Relaxed structures: CuGa3As2Te2

In CuGa3As2Te2, a fraction x of the As atoms was replaced by P. Every composition used one cell of 16 atoms with 4 of these sites, and the atoms and the lattice relaxed.

CuGa3As2Te2 (P-4m2), relaxed in HSE06 (VASP):
{"group": "P-4m2", "cell": {"a": 4.113, "c": 11.836}, "sites": [["As", "2g", 0, 0.5, 0.6173], ["Cu", "1a", 0, 0, 0], ["Ga", "1d", 0, 0, 0.5], ["Ga", "2f", 0.5, 0.5, 0.2661], ["Te", "2g", 0, 0.5, 0.1283]]}

CuGa3As2Te2 (P-4m2), relaxed in PBEsol (Quantum ESPRESSO):
{"group": "P-4m2", "cell": {"a": 4.109, "c": 11.729}, "sites": [["As", "2g", 0, 0.5, 0.6182], ["Cu", "1a", 0, 0, 0], ["Ga", "1d", 0, 0, 0.5], ["Ga", "2f", 0.5, 0.5, 0.2647], ["Te", "2g", 0, 0.5, 0.1246]]}

Cu2Ga6As3PTe4 (Fmm2), relaxed in PBEsol (Quantum ESPRESSO):
{"group": "Fmm2", "cell": {"a": 8.169, "b": 8.169, "c": 23.361}, "sites": [["As", "4a", 0, 0, 0.4409], ["As", "8b", 0.25, 0.25, 0.0579], ["Cu", "8d", 0.2473, 0, 0.2506], ["Ga", "8c", 0, 0.2438, 0.8841], ["Ga", "8c", 0, 0.2473, 0.617], ["Ga", "8d", 0.2442, 0, 0.9983], ["P", "4a", 0, 0, 0.9411], ["Te", "4a", 0, 0, 0.1864], ["Te", "4a", 0, 0, 0.6887], ["Te", "8b", 0.25, 0.25, 0.3136]]}

Cu2Ga6As3PTe4 (Fmm2), relaxed in r2SCAN (VASP):
{"group": "Fmm2", "cell": {"a": 8.188, "b": 8.19, "c": 23.486}, "sites": [["As", "4a", 0, 0, 0.0589], ["As", "8b", 0.25, 0.25, 0.4423], ["Cu", "8c", 0, 0.248, 0.2495], ["Ga", "8c", 0, 0.2446, 0.5016], ["Ga", "8d", 0.2442, 0, 0.6156], ["Ga", "8d", 0.2478, 0, 0.8833], ["P", "4a", 0, 0, 0.5587], ["Te", "4a", 0, 0, 0.314], ["Te", "4a", 0, 0, 0.8123], ["Te", "8b", 0.25, 0.25, 0.1858]]}

CuGa3AsPTe2 (I212121), relaxed in PBEsol (Quantum ESPRESSO):
{"group": "I2_12_12_1", "cell": {"a": 5.742, "b": 5.744, "c": 23.268}, "sites": [["As", "4c", 0, 0.25, 0.058], ["Cu", "4a", 0.2446, 0.5, 0.25], ["Ga", "4b", 0.25, 0.4889, 0.5], ["Ga", "8d", 0.241, 0.0036, 0.6151], ["P", "4c", 0, 0.25, 0.5576], ["Te", "4c", 0, 0.25, 0.3149], ["Te", "4c", 0, 0.25, 0.8127]]}

CuGa3AsPTe2 (I212121), relaxed in r2SCAN (VASP):
{"group": "I2_12_12_1", "cell": {"a": 5.759, "b": 5.761, "c": 23.411}, "sites": [["As", "4c", 0, 0.25, 0.5578], ["Cu", "4a", 0.2456, 0.5, 0.75], ["Ga", "4b", 0.25, 0.4896, 0], ["Ga", "8d", 0.2418, 0.0037, 0.1149], ["P", "4c", 0, 0.25, 0.0575], ["Te", "4c", 0, 0.25, 0.3135], ["Te", "4c", 0, 0.25, 0.8153]]}

Cu2Ga6AsP3Te4 (Fmm2), relaxed in PBEsol (Quantum ESPRESSO):
{"group": "Fmm2", "cell": {"a": 8.075, "b": 8.076, "c": 23.192}, "sites": [["As", "4a", 0, 0, 0.4431], ["Cu", "8d", 0.2473, 0, 0.2494], ["Ga", "8c", 0, 0.2436, 0.8855], ["Ga", "8c", 0, 0.2474, 0.6134], ["Ga", "8d", 0.2447, 0, 0.0017], ["P", "4a", 0, 0, 0.9436], ["P", "8b", 0.25, 0.25, 0.0577], ["Te", "4a", 0, 0, 0.1839], ["Te", "4a", 0, 0, 0.6861], ["Te", "8b", 0.25, 0.25, 0.3139]]}

Cu2Ga6AsP3Te4 (Fmm2), relaxed in r2SCAN (VASP):
{"group": "Fmm2", "cell": {"a": 8.098, "b": 8.099, "c": 23.319}, "sites": [["As", "4a", 0, 0, 0.4432], ["Cu", "8d", 0.248, 0, 0.2494], ["Ga", "8c", 0, 0.244, 0.8857], ["Ga", "8c", 0, 0.2478, 0.6133], ["Ga", "8d", 0.245, 0, 0.0016], ["P", "4a", 0, 0, 0.9436], ["P", "8b", 0.25, 0.25, 0.0576], ["Te", "4a", 0, 0, 0.1836], ["Te", "4a", 0, 0, 0.6853], ["Te", "8b", 0.25, 0.25, 0.3145]]}

CuGa3P2Te2 (P-4m2), relaxed in PBEsol (Quantum ESPRESSO):
{"group": "P-4m2", "cell": {"a": 4.014, "c": 11.556}, "sites": [["Cu", "1a", 0, 0, 0], ["Ga", "1d", 0, 0, 0.5], ["Ga", "2f", 0.5, 0.5, 0.2746], ["P", "2g", 0, 0.5, 0.6131], ["Te", "2g", 0, 0.5, 0.1303]]}
